Relaxed structures from a DFT study of these cases:
- bis(2,4-dimethylpentadienyl)ruthenium adsorbed on a full inhibitor layer of butanethiol (bound by BuSH → C4H9S* + ½ H2; 5.7 per nm²) on bare Ru(0001)
- the reaction Ru(dmpd)2 → C14H21Ru* + H* (by C-H scission; Ru(dmpd)2 = bis(2,4-dimethylpentadienyl)ruthenium) at a full inhibitor layer of butanethiol (bound by BuSH → C4H9S* + ½ H2; 5.7 per nm²) on bare Ru(0001)
- the reaction [C4H9S]* + Ru(dmpd)2 → dmpd* + [C4H9S]Ru(dmpd) (Ru(dmpd)2 = bis(2,4-dimethylpentadienyl)ruthenium) at a full inhibitor layer of butanethiol (bound by BuSH → C4H9S* + ½ H2; 5.7 per nm²) on bare Ru(0001)
- bis(2,4-dimethylpentadienyl)ruthenium adsorbed on a full inhibitor layer of butanethiol (bound by BuSH → C4H9S* + ½ H2; 5.7 per nm²), less one molecule per cell, on bare Ru(0001)
- the reaction Ru(dmpd)2 → C14H21Ru* + H* (by C-H scission; Ru(dmpd)2 = bis(2,4-dimethylpentadienyl)ruthenium) at a full inhibitor layer of butanethiol (bound by BuSH → C4H9S* + ½ H2; 5.7 per nm²), less one molecule per cell, on bare Ru(0001)
- the reaction [C4H9S]* + Ru(dmpd)2 → dmpd* + [C4H9S]Ru(dmpd) (Ru(dmpd)2 = bis(2,4-dimethylpentadienyl)ruthenium) at a full inhibitor layer of butanethiol (bound by BuSH → C4H9S* + ½ H2; 5.7 per nm²), less one molecule per cell, on bare Ru(0001)

They can include metastable forms and reference structures, such as a clean host or a free molecule. Learned potentials proposed many of the starting structures, and made any amorphous part.

A slab (C32H72Ru100S8), relaxed in r2SCAN+rVV10 with the first 50 atoms held:
212
Lattice="13.485 0 0 -6.7425 11.6784 0 0 0 27.5" pbc="T T F"
Ru 0 1.557 6
Ru 2.697 1.557 6
Ru 5.394 1.557 6
Ru 8.091 1.557 6
Ru 10.788 1.557 6
Ru -1.349 3.893 6
Ru 1.348 3.893 6
Ru 4.045 3.893 6
Ru 6.742 3.893 6
Ru 9.439 3.893 6
Ru -2.697 6.229 6
Ru 0 6.229 6
Ru 2.697 6.229 6
Ru 5.394 6.229 6
Ru 8.091 6.229 6
Ru -4.046 8.564 6
Ru -1.349 8.564 6
Ru 1.348 8.564 6
Ru 4.045 8.564 6
Ru 6.742 8.564 6
Ru -5.394 10.9 6
Ru -2.697 10.9 6
Ru 0 10.9 6
Ru 2.697 10.9 6
Ru 5.394 10.9 6
Ru 1.348 0.779 8.126
Ru 4.045 0.779 8.126
Ru 6.742 0.779 8.126
Ru 9.439 0.779 8.126
Ru 12.136 0.779 8.126
Ru 0 3.114 8.126
Ru 2.697 3.114 8.126
Ru 5.394 3.114 8.126
Ru 8.091 3.114 8.126
Ru 10.788 3.114 8.126
Ru -1.349 5.45 8.126
Ru 1.348 5.45 8.126
Ru 4.045 5.45 8.126
Ru 6.742 5.45 8.126
Ru 9.439 5.45 8.126
Ru -2.697 7.786 8.126
Ru 0 7.786 8.126
Ru 2.697 7.786 8.126
Ru 5.394 7.786 8.126
Ru 8.091 7.786 8.126
Ru -4.046 10.121 8.126
Ru -1.349 10.121 8.126
Ru 1.348 10.121 8.126
Ru 4.045 10.121 8.126
Ru 6.742 10.121 8.126
Ru 5.387 1.557 10.237
Ru 8.092 1.552 10.248
Ru 10.787 1.558 10.232
Ru -1.354 3.892 10.246
Ru 4.041 3.893 10.25
Ru 6.736 3.895 10.246
Ru -2.697 6.242 10.231
Ru -0.004 6.229 10.233
Ru 5.407 6.233 10.234
Ru 8.091 6.228 10.243
Ru -4.042 8.573 10.232
Ru 4.058 8.564 10.241
Ru 6.739 8.564 10.246
Ru 2.698 10.905 10.234
Ru 0.009 1.548 10.261
Ru 2.686 1.561 10.27
Ru 1.357 3.888 10.254
Ru 9.447 3.894 10.255
Ru 2.704 6.239 10.266
Ru -1.345 8.56 10.254
Ru 1.357 8.553 10.264
Ru -5.384 10.909 10.264
Ru -2.703 10.903 10.252
Ru -0.003 10.903 10.25
Ru 5.388 10.906 10.262
Ru 1.348 0.779 12.314
Ru 4.025 0.759 12.333
Ru 6.793 0.758 12.323
Ru 9.451 0.759 12.313
Ru 0.007 3.127 12.323
Ru 5.404 3.094 12.315
Ru 10.793 3.103 12.326
Ru 8.091 3.156 12.308
Ru -1.339 5.445 12.297
Ru 4.051 5.438 12.306
Ru 9.417 5.432 12.327
Ru 1.333 5.489 12.306
Ru 6.744 5.471 12.277
Ru -2.701 7.761 12.315
Ru 0.016 7.816 12.346
Ru 2.703 7.779 12.316
Ru 5.42 7.785 12.342
Ru 8.073 7.775 12.308
Ru -1.309 10.105 12.31
Ru 1.358 10.138 12.271
Ru 4.056 10.099 12.311
Ru 6.753 10.156 12.281
Ru 12.185 0.752 12.351
Ru 2.692 3.146 12.362
Ru -4.056 10.167 12.352
S 5.393 1.497 14.022
S -4.084 8.518 14.011
S 10.731 1.535 14.068
S -0.133 4.637 14.088
S 4.328 8.724 14.171
S 3.616 4.337 14.284
S 8.621 4.353 14.286
S -0.531 9.043 14.272
H 1.799 9.813 14.645
H 6.286 4.591 14.96
H 2.053 5.989 15.206
H 7.176 6.099 15.206
H 6.251 9.774 15.191
C 0.852 9.851 15.202
C 7.226 5.014 15.326
H 0.571 10.898 15.316
H -2.106 4.362 15.379
H 8.831 1.651 15.484
C 2.897 5.418 15.598
C 5.24 9.568 15.558
C 9.838 1.273 15.68
C -1.073 4.565 15.671
H 4.737 10.528 15.695
H 9.784 0.188 15.792
H 3.865 1.632 15.819
C 4.954 1.724 15.802
H 3.711 6.119 15.814
C -4.408 8.082 15.771
H -1.375 6.679 15.91
H -4.008 7.069 15.883
H 7.988 8.04 15.855
H 5.215 2.758 16.032
H -0.675 3.704 16.214
H 1.422 8.152 16.389
H -1.32 11.401 16.446
C -0.939 5.844 16.47
C 1.002 9.153 16.545
H 0.121 6.085 16.596
H -4.204 10.061 16.57
C 5.626 0.757 16.748
H 6.713 0.897 16.703
H 10.434 3.039 16.719
H 1.581 4.088 16.66
H 5.898 7.878 16.701
H -2.74 9.091 16.686
H 7.632 3.516 16.807
C 2.535 4.603 16.828
C 7.489 4.604 16.767
C 5.234 8.74 16.828
C -3.831 9.051 16.782
H 11.54 1.687 16.936
C 10.479 1.957 16.87
H 3.278 3.812 16.98
H 4.232 8.325 16.995
H 0.007 9.006 16.983
H 8.435 5.047 17.108
H 2.866 10.074 17.085
H 5.434 4.523 17.396
C 1.865 9.951 17.511
H 1.448 10.957 17.599
C 6.367 4.998 17.721
H -2.68 5.632 17.724
H 6.191 6.076 17.651
C -1.592 5.708 17.844
H 1.777 6.293 17.926
H 6.635 10.004 17.872
H 8.697 1.757 18.059
C 2.464 5.457 18.089
C 5.651 9.555 18.05
H 4.074 0.72 18.232
C 5.136 0.982 18.178
C 9.777 1.611 18.182
H 8.157 8.47 18.197
C -4.245 8.622 18.188
H 4.956 10.396 18.166
H -1.276 4.765 18.303
H 3.449 5.908 18.264
H -1.509 7.823 18.33
H 9.918 0.549 18.406
H 5.198 2.051 18.418
H -3.805 7.645 18.411
C -1.242 6.862 18.775
H 2.413 8.323 18.837
C 1.967 9.319 18.891
H -0.795 10.799 18.932
H -0.168 6.882 18.976
H -4.332 10.594 19.082
C 5.925 0.18 19.202
H 10.079 3.518 19.166
H 1.038 4.231 19.165
C 6.674 4.624 19.164
H 6.962 0.522 19.258
C 10.272 2.457 19.346
H 6.864 3.551 19.261
C 2.031 4.663 19.313
H 6.376 7.897 19.259
C 5.671 8.729 19.33
H 0.979 9.211 19.345
C -3.865 9.623 19.268
H -2.785 9.777 19.3
H 11.35 2.337 19.488
H 2.723 3.839 19.506
H 7.566 5.146 19.52
H 4.686 8.303 19.533
H 2.579 9.922 19.567
H -1.76 6.782 19.734
H 5.848 4.879 19.832
H 5.49 0.261 20.201
H 1.994 5.287 20.208
H 5.958 9.334 20.193
H 9.779 2.181 20.281
H -4.182 9.283 20.256

A slab (C46H94Ru101S8), relaxed in r2SCAN+rVV10 with the first 50 atoms held:
249
Lattice="13.485 0 0 -6.7425 11.6784 0 0 0 32.5" pbc="T T F"
Ru 0 1.557 6
Ru 2.697 1.557 6
Ru 5.394 1.557 6
Ru 8.091 1.557 6
Ru 10.788 1.557 6
Ru -1.349 3.893 6
Ru 1.348 3.893 6
Ru 4.045 3.893 6
Ru 6.742 3.893 6
Ru 9.439 3.893 6
Ru -2.697 6.229 6
Ru 0 6.229 6
Ru 2.697 6.229 6
Ru 5.394 6.229 6
Ru 8.091 6.229 6
Ru -4.046 8.564 6
Ru -1.349 8.564 6
Ru 1.348 8.564 6
Ru 4.045 8.564 6
Ru 6.742 8.564 6
Ru -5.394 10.9 6
Ru -2.697 10.9 6
Ru 0 10.9 6
Ru 2.697 10.9 6
Ru 5.394 10.9 6
Ru 1.348 0.779 8.126
Ru 4.045 0.779 8.126
Ru 6.742 0.779 8.126
Ru 9.439 0.779 8.126
Ru 12.136 0.779 8.126
Ru 0 3.114 8.126
Ru 2.697 3.114 8.126
Ru 5.394 3.114 8.126
Ru 8.091 3.114 8.126
Ru 10.788 3.114 8.126
Ru -1.349 5.45 8.126
Ru 1.348 5.45 8.126
Ru 4.045 5.45 8.126
Ru 6.742 5.45 8.126
Ru 9.439 5.45 8.126
Ru -2.697 7.786 8.126
Ru 0 7.786 8.126
Ru 2.697 7.786 8.126
Ru 5.394 7.786 8.126
Ru 8.091 7.786 8.126
Ru -4.046 10.121 8.126
Ru -1.349 10.121 8.126
Ru 1.348 10.121 8.126
Ru 4.045 10.121 8.126
Ru 6.742 10.121 8.126
Ru 5.39 1.562 10.241
Ru 8.09 1.556 10.234
Ru 10.79 1.559 10.232
Ru -1.36 3.889 10.249
Ru 4.04 3.898 10.247
Ru -2.701 6.244 10.228
Ru -0.008 6.228 10.232
Ru 5.401 6.23 10.241
Ru 8.091 6.23 10.248
Ru -4.046 8.574 10.229
Ru 4.055 8.565 10.242
Ru 6.74 8.558 10.247
Ru 0.011 10.899 10.238
Ru 2.7 10.909 10.223
Ru 0.013 1.544 10.257
Ru 2.695 1.558 10.261
Ru 1.357 3.883 10.251
Ru 6.731 3.9 10.251
Ru 9.444 3.893 10.256
Ru 2.699 6.234 10.271
Ru -1.353 8.555 10.257
Ru 1.359 8.561 10.262
Ru -5.388 10.908 10.259
Ru -2.693 10.908 10.262
Ru 5.394 10.904 10.264
Ru 1.36 0.783 12.326
Ru 4.016 0.769 12.337
Ru 6.785 0.779 12.297
Ru 9.436 0.759 12.288
Ru 0.008 3.139 12.314
Ru 5.409 3.08 12.321
Ru 10.786 3.105 12.323
Ru 8.074 3.162 12.317
Ru 4.039 5.441 12.333
Ru 9.425 5.429 12.312
Ru -1.358 5.452 12.298
Ru 1.331 5.471 12.309
Ru 6.742 5.477 12.283
Ru -2.695 7.764 12.321
Ru 0.01 7.825 12.32
Ru 2.703 7.767 12.313
Ru 5.392 7.789 12.337
Ru 8.07 7.787 12.322
Ru -4.042 10.148 12.328
Ru -1.345 10.112 12.301
Ru 1.353 10.118 12.313
Ru 4.044 10.091 12.316
Ru 6.756 10.137 12.292
Ru 12.159 0.758 12.383
Ru 2.694 3.136 12.353
H 0.02 0.003 13.408
S -4.074 8.595 14.018
S 5.532 1.499 14.061
S 10.698 1.459 14.058
S -0.198 4.625 14.086
S 0.132 9.323 14.12
S 4.341 8.735 14.204
S 3.573 4.22 14.274
S 8.654 4.419 14.28
H 7.413 6.402 14.967
H 6.465 4.935 15.252
C 7.461 5.376 15.343
H 1.687 7.992 15.336
H 6.439 8.766 15.347
H 5.723 10.384 15.306
H -1.923 3.699 15.404
H 1.925 5.652 15.39
H 8.996 0.626 15.496
C 5.522 9.33 15.519
H 7.065 2.486 15.551
C 0.749 8.467 15.636
C 10.067 0.764 15.665
C 6.018 2.199 15.695
C -0.971 4.151 15.686
C 2.539 4.805 15.695
H 3.79 11.459 15.748
H 5.41 3.103 15.781
H 0.009 7.691 15.839
C -4.336 8.905 15.815
H -5.049 9.732 15.848
H 1.884 3.959 15.921
H -0.322 3.382 16.115
H -1.808 6.066 16.135
H -2.587 10.113 16.119
H 8.673 8.004 16.212
H -2.357 8.409 16.49
C -1.165 5.322 16.623
C -3.07 9.239 16.572
H 1.688 10.15 16.584
H 9.865 2.632 16.667
H 3.912 6.105 16.695
H 6.46 0.408 16.803
C 7.983 5.31 16.77
H -0.201 5.804 16.821
H 8.982 5.765 16.811
C 0.941 9.385 16.824
C 5.838 1.304 16.902
C 10.337 1.66 16.852
C 3.416 5.146 16.884
C 4.991 9.104 16.918
H 4.798 0.967 16.978
H 11.412 1.843 16.957
H 8.122 4.259 17.049
H 4.214 4.402 16.986
H 4.016 9.592 17.042
H 0.005 9.906 17.046
H 4.817 8.032 17.064
H 6.978 7.046 17.554
H 10.736 4.394 17.737
H 6.057 5.564 17.684
H 6.974 9.256 17.747
C 7.065 5.978 17.786
H 2.316 8.053 17.787
C -1.786 4.87 17.941
H 6.023 10.704 17.945
H 8.77 0.694 17.963
H 7.232 2.52 17.985
C 1.386 8.572 18.038
C -3.4 9.512 18.04
C 5.964 9.61 17.982
C 9.787 1.061 18.143
H 1.72 5.79 18.053
H -4.06 10.385 18.108
H 2.129 1.609 18.19
H 0.295 1.904 18.163
C 6.239 2.09 18.153
C 2.632 5.203 18.196
H 0.642 7.789 18.224
H 5.559 2.943 18.272
H 10.385 0.183 18.417
H -1.15 4.097 18.39
H -3.975 8.668 18.444
H 2.303 4.191 18.463
H -2.59 6.807 18.472
H -1.588 10.588 18.503
C 1.157 1.449 18.639
C -1.982 6.016 18.92
H -1.499 8.863 18.851
C -2.155 9.736 18.88
H 9.168 2.936 19.04
H 3.737 6.839 19.079
H 2.304 10.196 19.145
C 7.558 5.793 19.215
H -1.025 6.457 19.211
H 6.95 0.426 19.346
C 9.769 2.059 19.293
C 3.457 5.811 19.321
H 8.562 6.204 19.341
C 1.577 9.396 19.302
C 6.26 1.269 19.431
H 5.531 8.05 19.411
C 5.581 9.14 19.377
H 10.774 2.417 19.527
H 7.599 4.731 19.475
H 4.381 5.249 19.483
H 0.639 9.855 19.618
H 5.272 0.867 19.661
H 4.6 9.524 19.67
C 1.026 0.695 19.801
H -2.483 5.685 19.831
H 12.38 1.021 19.876
H 6.904 6.285 19.937
H -2.403 9.939 19.923
H 1.938 8.775 20.125
H 6.303 9.47 20.124
H 3.122 0.596 20.243
H 9.348 1.616 20.197
H 6.578 1.876 20.281
H 2.914 5.832 20.267
C -0.284 0.544 20.408
H 3.675 3.1 20.489
C 2.155 0.23 20.589
H -0.623 4.178 20.663
H -4.554 10.855 20.844
H 1.678 4.221 21.166
C 3.918 2.941 21.543
H 4.537 2.05 21.627
C 12.885 0.002 21.672
H 10.978 1.037 21.745
C -0.894 4.033 21.71
H -1.805 3.434 21.756
H 4.143 10.952 21.824
H 4.516 3.792 21.886
Ru 1.042 1.428 22.005
C 1.558 3.587 22.041
C 11.463 0.147 22.146
H -1.128 5.012 22.141
H -5.659 10.381 22.242
C 2.688 2.804 22.401
C 0.214 3.37 22.483
C -6.367 11.128 22.569
H 11.418 0.18 23.234
H 3.503 1.12 23.415
C 2.648 1.789 23.41
C -0.069 2.507 23.577
H 6.759 10.964 23.58
H -1.121 2.283 23.737
H 2.25 1.982 24.395
H 0.509 2.549 24.488

A slab (C46H94Ru101S8), relaxed in r2SCAN+rVV10 with the first 50 atoms held:
249
Lattice="13.485 0 0 -6.7425 11.6784 0 0 0 32.5" pbc="T T F"
Ru 0 1.557 6
Ru 2.697 1.557 6
Ru 5.394 1.557 6
Ru 8.091 1.557 6
Ru 10.788 1.557 6
Ru -1.349 3.893 6
Ru 1.348 3.893 6
Ru 4.045 3.893 6
Ru 6.742 3.893 6
Ru 9.439 3.893 6
Ru -2.697 6.229 6
Ru 0 6.229 6
Ru 2.697 6.229 6
Ru 5.394 6.229 6
Ru 8.091 6.229 6
Ru -4.046 8.564 6
Ru -1.349 8.564 6
Ru 1.348 8.564 6
Ru 4.045 8.564 6
Ru 6.742 8.564 6
Ru -5.394 10.9 6
Ru -2.697 10.9 6
Ru 0 10.9 6
Ru 2.697 10.9 6
Ru 5.394 10.9 6
Ru 1.348 0.779 8.126
Ru 4.045 0.779 8.126
Ru 6.742 0.779 8.126
Ru 9.439 0.779 8.126
Ru 12.136 0.779 8.126
Ru 0 3.114 8.126
Ru 2.697 3.114 8.126
Ru 5.394 3.114 8.126
Ru 8.091 3.114 8.126
Ru 10.788 3.114 8.126
Ru -1.349 5.45 8.126
Ru 1.348 5.45 8.126
Ru 4.045 5.45 8.126
Ru 6.742 5.45 8.126
Ru 9.439 5.45 8.126
Ru -2.697 7.786 8.126
Ru 0 7.786 8.126
Ru 2.697 7.786 8.126
Ru 5.394 7.786 8.126
Ru 8.091 7.786 8.126
Ru -4.046 10.121 8.126
Ru -1.349 10.121 8.126
Ru 1.348 10.121 8.126
Ru 4.045 10.121 8.126
Ru 6.742 10.121 8.126
Ru 5.39 1.557 10.237
Ru 10.788 1.56 10.23
Ru -1.362 3.889 10.244
Ru 6.735 3.897 10.249
Ru -2.702 6.239 10.22
Ru -0.005 6.229 10.238
Ru 5.402 6.231 10.237
Ru -4.043 8.571 10.232
Ru 4.052 8.563 10.238
Ru -2.702 10.903 10.249
Ru 0.008 10.901 10.242
Ru 2.702 10.91 10.238
Ru 0.012 1.545 10.254
Ru 2.688 1.564 10.258
Ru 8.097 1.552 10.252
Ru 1.359 3.887 10.253
Ru 4.04 3.892 10.255
Ru 9.442 3.895 10.252
Ru 2.702 6.233 10.269
Ru 8.096 6.231 10.255
Ru -1.355 8.552 10.255
Ru 1.358 8.559 10.265
Ru 6.743 8.561 10.252
Ru -5.391 10.909 10.251
Ru 5.396 10.895 10.252
Ru 9.422 0.742 12.328
Ru 1.365 0.775 12.324
Ru 4.003 0.757 12.325
Ru 6.781 0.772 12.312
Ru 0.006 3.121 12.316
Ru 5.408 3.095 12.317
Ru 10.794 3.102 12.321
Ru 8.079 3.162 12.314
Ru -1.351 5.448 12.292
Ru 4.048 5.425 12.323
Ru 9.432 5.426 12.316
Ru 1.321 5.469 12.312
Ru 6.74 5.47 12.281
Ru -2.703 7.764 12.315
Ru 0.018 7.793 12.331
Ru 2.7 7.768 12.331
Ru 5.404 7.781 12.329
Ru 8.064 7.784 12.327
Ru -4.046 10.14 12.322
Ru -1.339 10.129 12.303
Ru 1.315 10.117 12.306
Ru 4.042 10.098 12.313
Ru 6.751 10.143 12.293
Ru 12.156 0.759 12.361
Ru 2.695 3.143 12.365
H 13.473 0.015 13.415
S 5.411 1.478 13.994
S 10.798 1.537 14.04
S -4.026 8.594 14.021
S -0.137 4.652 14.065
S 4.192 8.633 14.105
S 0.021 9.328 14.099
S 3.601 4.269 14.297
S 8.643 4.395 14.264
H 7.091 6.232 14.814
H 2.124 6.009 15.174
C 7.398 5.302 15.309
H 5.875 9.789 15.313
H 6.518 4.662 15.422
H -1.798 6.634 15.44
H -4.174 11.116 15.444
H -1.875 4.18 15.604
C 2.639 5.148 15.606
C 5.151 9.038 15.643
H 1.425 10.496 15.647
C 11.499 1.376 15.741
H -1.055 1.948 15.692
H 7.375 2.457 15.659
C -0.93 4.715 15.727
C 0.857 9.568 15.739
C 5.406 1.62 15.822
H 1.562 8.735 15.806
C -3.74 9.05 15.784
H 11.759 0.323 15.858
H 5.693 8.126 15.902
H -2.653 9.144 15.855
H 4.756 2.48 16.021
H 1.897 4.429 15.962
H -5.524 10.2 16.089
H 4.918 0.718 16.194
C -1.169 6.137 16.188
H -0.216 6.679 16.208
C -4.44 10.338 16.17
H 7.341 0.866 16.379
C 6.814 1.827 16.357
H -0.272 4.159 16.4
H 9.013 6.129 16.44
H 4.288 6.296 16.353
H -4.067 8.195 16.379
H 10.062 2.796 16.472
H 3.679 10.378 16.454
C 8.09 5.574 16.635
C 3.568 5.56 16.731
C 10.561 1.883 16.82
C 4.288 9.529 16.786
H -0.791 10.459 16.784
H -0.759 8.706 16.856
C -0.124 9.596 16.892
H 9.762 1.15 16.992
H 8.403 4.615 17.064
H 4.154 4.694 17.065
H 3.584 8.743 17.082
H 7.135 7.371 17.329
H -2.68 5.484 17.573
C -1.832 6.177 17.567
C 7.233 6.326 17.647
H 2.201 6.987 17.57
C -4.081 10.786 17.588
H -3.009 11.015 17.635
C 6.815 2.463 17.745
H 6.27 3.415 17.697
H 6.222 5.91 17.651
H -2.26 7.175 17.724
H 5.824 10.736 17.7
H 2.147 0.051 17.798
H -1.386 2.899 17.911
C 2.795 6.131 17.914
H 7.844 2.712 18.015
C 5.132 9.936 17.992
C 11.306 2.173 18.121
H 2.076 5.382 18.263
H 1.267 8.816 18.342
H 5.764 9.091 18.289
C 0.567 9.655 18.252
H 1.182 10.561 18.311
H 11.816 1.269 18.47
H 1.336 3.154 18.536
H 5.187 1.29 18.59
H 3.146 2.738 18.584
H -0.471 4.852 18.644
H -3.798 8.866 18.582
H 8.021 9.445 18.588
C -0.9 5.854 18.726
C -4.42 9.761 18.663
C 6.216 1.576 18.823
H -0.067 6.56 18.768
H 4.429 7.288 18.76
H 6.798 0.659 18.931
H 9.881 3.621 18.876
H 3.633 11.211 18.906
C 2.153 2.609 18.995
C 7.812 6.266 19.054
C 3.693 6.542 19.07
H 8.842 6.633 19.075
C 10.397 2.717 19.213
C 4.29 10.381 19.179
H -1.159 10.427 19.326
H 7.82 5.236 19.422
H -0.993 8.675 19.392
C -0.433 9.614 19.401
H 9.635 1.986 19.5
H 4.243 5.679 19.455
H 3.657 9.566 19.538
H -1.428 5.902 19.681
H -4.27 10.176 19.66
H 6.205 2.078 19.791
H 7.231 6.867 19.757
H 3.116 6.964 19.897
H 4.92 10.711 20.008
C 1.936 1.786 20.098
H 10.961 2.976 20.11
H -0.159 2.3 20.153
H 0.062 9.696 20.37
H 4.006 1.48 20.565
C 0.6 1.713 20.667
C 3.007 1.182 20.872
H 4.85 3.952 20.989
H 0.69 5.397 21.04
H 2.946 0.123 21.088
H 2.948 5.164 21.632
C 0.214 1.149 21.902
H 11.619 0.655 21.981
H 11.922 2.393 22.045
H 5.515 2.671 22.021
C 5.023 3.644 22.023
H -0.612 4.711 22.025
C 0.351 5.223 22.062
Ru 1.977 2.411 22.317
C 12.294 1.422 22.375
H -4.978 11.363 22.432
H 5.713 4.359 22.481
C 2.724 4.504 22.465
H 0.184 6.194 22.54
C 1.121 0.476 22.785
C 3.749 3.589 22.824
C 1.347 4.413 22.849
H 12.237 1.377 23.462
H 0.735 0.302 23.785
H 4.344 1.785 23.782
C 3.564 2.54 23.782
C 0.931 3.547 23.896
H -0.144 3.435 24.013
H 3.156 2.733 24.762
H 1.476 3.494 24.828

A slab (C32H72Ru100S8), relaxed in r2SCAN+rVV10 with the first 50 atoms held:
212
Lattice="13.485 0 0 -6.7425 11.6784 0 0 0 27.5" pbc="T T F"
Ru 0 1.557 6
Ru 2.697 1.557 6
Ru 5.394 1.557 6
Ru 8.091 1.557 6
Ru 10.788 1.557 6
Ru -1.349 3.893 6
Ru 1.348 3.893 6
Ru 4.045 3.893 6
Ru 6.742 3.893 6
Ru 9.439 3.893 6
Ru -2.697 6.229 6
Ru 0 6.229 6
Ru 2.697 6.229 6
Ru 5.394 6.229 6
Ru 8.091 6.229 6
Ru -4.046 8.564 6
Ru -1.349 8.564 6
Ru 1.348 8.564 6
Ru 4.045 8.564 6
Ru 6.742 8.564 6
Ru -5.394 10.9 6
Ru -2.697 10.9 6
Ru 0 10.9 6
Ru 2.697 10.9 6
Ru 5.394 10.9 6
Ru 1.348 0.779 8.126
Ru 4.045 0.779 8.126
Ru 6.742 0.779 8.126
Ru 9.439 0.779 8.126
Ru 12.136 0.779 8.126
Ru 0 3.114 8.126
Ru 2.697 3.114 8.126
Ru 5.394 3.114 8.126
Ru 8.091 3.114 8.126
Ru 10.788 3.114 8.126
Ru -1.349 5.45 8.126
Ru 1.348 5.45 8.126
Ru 4.045 5.45 8.126
Ru 6.742 5.45 8.126
Ru 9.439 5.45 8.126
Ru -2.697 7.786 8.126
Ru 0 7.786 8.126
Ru 2.697 7.786 8.126
Ru 5.394 7.786 8.126
Ru 8.091 7.786 8.126
Ru -4.046 10.121 8.126
Ru -1.349 10.121 8.126
Ru 1.348 10.121 8.126
Ru 4.045 10.121 8.126
Ru 6.742 10.121 8.126
Ru 0.012 1.545 10.248
Ru 5.39 1.556 10.237
Ru 10.79 1.559 10.231
Ru -1.362 3.889 10.248
Ru 6.736 3.897 10.247
Ru -2.702 6.24 10.224
Ru -0.006 6.228 10.24
Ru 5.403 6.23 10.235
Ru -4.045 8.572 10.234
Ru 4.052 8.562 10.238
Ru 0.007 10.902 10.243
Ru 2.702 10.91 10.24
Ru 5.393 10.896 10.248
Ru 2.684 1.562 10.263
Ru 8.097 1.552 10.254
Ru 1.358 3.888 10.255
Ru 4.04 3.893 10.254
Ru 9.442 3.895 10.254
Ru 2.702 6.234 10.269
Ru 8.096 6.23 10.256
Ru -1.357 8.553 10.257
Ru 1.358 8.56 10.265
Ru 6.742 8.563 10.256
Ru -5.391 10.91 10.25
Ru -2.706 10.904 10.254
Ru 9.429 0.742 12.331
Ru 12.18 0.748 12.33
Ru 1.344 0.769 12.309
Ru 4.004 0.764 12.331
Ru 6.783 0.773 12.314
Ru 0.008 3.11 12.321
Ru 5.412 3.099 12.315
Ru 10.795 3.094 12.323
Ru 8.082 3.162 12.315
Ru -1.35 5.448 12.295
Ru 4.049 5.426 12.32
Ru 9.433 5.424 12.319
Ru 1.322 5.471 12.312
Ru 6.737 5.469 12.279
Ru -2.704 7.766 12.319
Ru 0.019 7.792 12.331
Ru 2.699 7.769 12.331
Ru 5.411 7.777 12.328
Ru 8.06 7.78 12.329
Ru -1.341 10.13 12.304
Ru 1.313 10.117 12.305
Ru 4.051 10.107 12.315
Ru -4.058 10.154 12.333
Ru 6.746 10.164 12.284
Ru 2.696 3.141 12.366
S 5.415 1.487 13.997
S 10.846 1.505 14.032
S -4.034 8.598 14.023
S -0.14 4.647 14.07
S 4.193 8.632 14.096
S 0.013 9.333 14.097
S 3.597 4.283 14.296
S 8.671 4.371 14.272
H 7.133 6.221 14.804
H 2.163 6.063 15.171
C 7.432 5.294 15.309
H 5.857 9.792 15.328
H 6.545 4.663 15.428
H -4.242 11.123 15.383
H -1.834 6.62 15.467
H -1.906 4.174 15.585
C 2.647 5.185 15.601
C 5.148 9.019 15.641
H 1.378 10.566 15.631
H -1.059 1.936 15.73
H 7.346 2.443 15.746
C -0.957 4.699 15.722
C 0.841 9.62 15.73
C 11.5 1.356 15.756
C 5.353 1.647 15.825
H 1.571 8.812 15.811
C -3.757 9.082 15.785
H 11.766 0.304 15.878
H 1.878 4.49 15.946
H 5.707 8.112 15.881
H -2.672 9.194 15.855
H 4.704 2.515 15.989
H -5.559 10.207 16.092
C -4.476 10.369 16.144
H 4.841 0.752 16.183
C -1.187 6.119 16.197
H -0.235 6.664 16.196
C 6.734 1.842 16.428
H -0.313 4.132 16.399
H 9.064 6.103 16.426
H 4.295 6.312 16.382
H -4.071 8.232 16.394
H 7.239 0.873 16.507
H 10.056 2.773 16.488
H 3.655 10.317 16.477
C 8.125 5.577 16.632
C 3.586 5.554 16.734
C 10.537 1.846 16.822
H -0.745 8.711 16.85
C 4.274 9.469 16.792
H -0.847 10.46 16.752
C -0.146 9.627 16.879
H 9.729 1.116 16.954
H 4.185 4.679 17.018
H 8.41 4.622 17.088
H 3.58 8.665 17.062
H 7.199 7.413 17.255
C -4.097 10.89 17.532
H -3.027 11.128 17.546
H -2.654 5.45 17.625
H 6.271 5.98 17.649
C -1.814 6.152 17.595
C 7.288 6.382 17.618
H 2.121 0.158 17.697
H 6.217 3.51 17.677
H 2.223 6.926 17.676
H 5.779 10.677 17.748
C 6.672 2.52 17.796
H -2.247 7.145 17.765
H -1.447 2.838 17.987
C 2.831 6.057 17.959
C 5.098 9.859 18.016
C 11.258 2.086 18.147
H 7.694 2.693 18.146
C 0.53 9.734 18.242
H 2.118 5.287 18.276
H 1.28 8.94 18.339
H 5.74 9.018 18.302
H 1.085 10.679 18.303
H 11.778 1.173 18.454
H 4.871 1.555 18.551
H -0.396 4.843 18.606
H -3.791 9.021 18.604
H -5.451 9.612 18.648
C -0.841 5.834 18.722
H -0.022 6.558 18.747
C -4.404 9.923 18.669
C 5.909 1.725 18.847
H 4.456 7.196 18.838
H 3.57 11.098 18.929
H 6.374 0.749 19.003
H 9.832 3.486 18.985
C 7.881 6.376 19.021
H 8.909 6.748 19.015
C 3.748 6.413 19.12
C 4.229 10.268 19.197
C 10.328 2.551 19.258
H -1.246 10.401 19.298
H 7.899 5.361 19.426
H 4.333 5.543 19.433
H -0.976 8.664 19.374
C -0.473 9.634 19.384
H 9.549 1.809 19.458
H 3.595 9.438 19.52
H -4.209 10.379 19.642
H -1.339 5.857 19.694
H 7.304 7.001 19.707
H 5.899 2.243 19.808
H 3.185 6.766 19.987
H 4.832 10.582 20.051
H 10.871 2.722 20.189
H 0.008 9.751 20.357
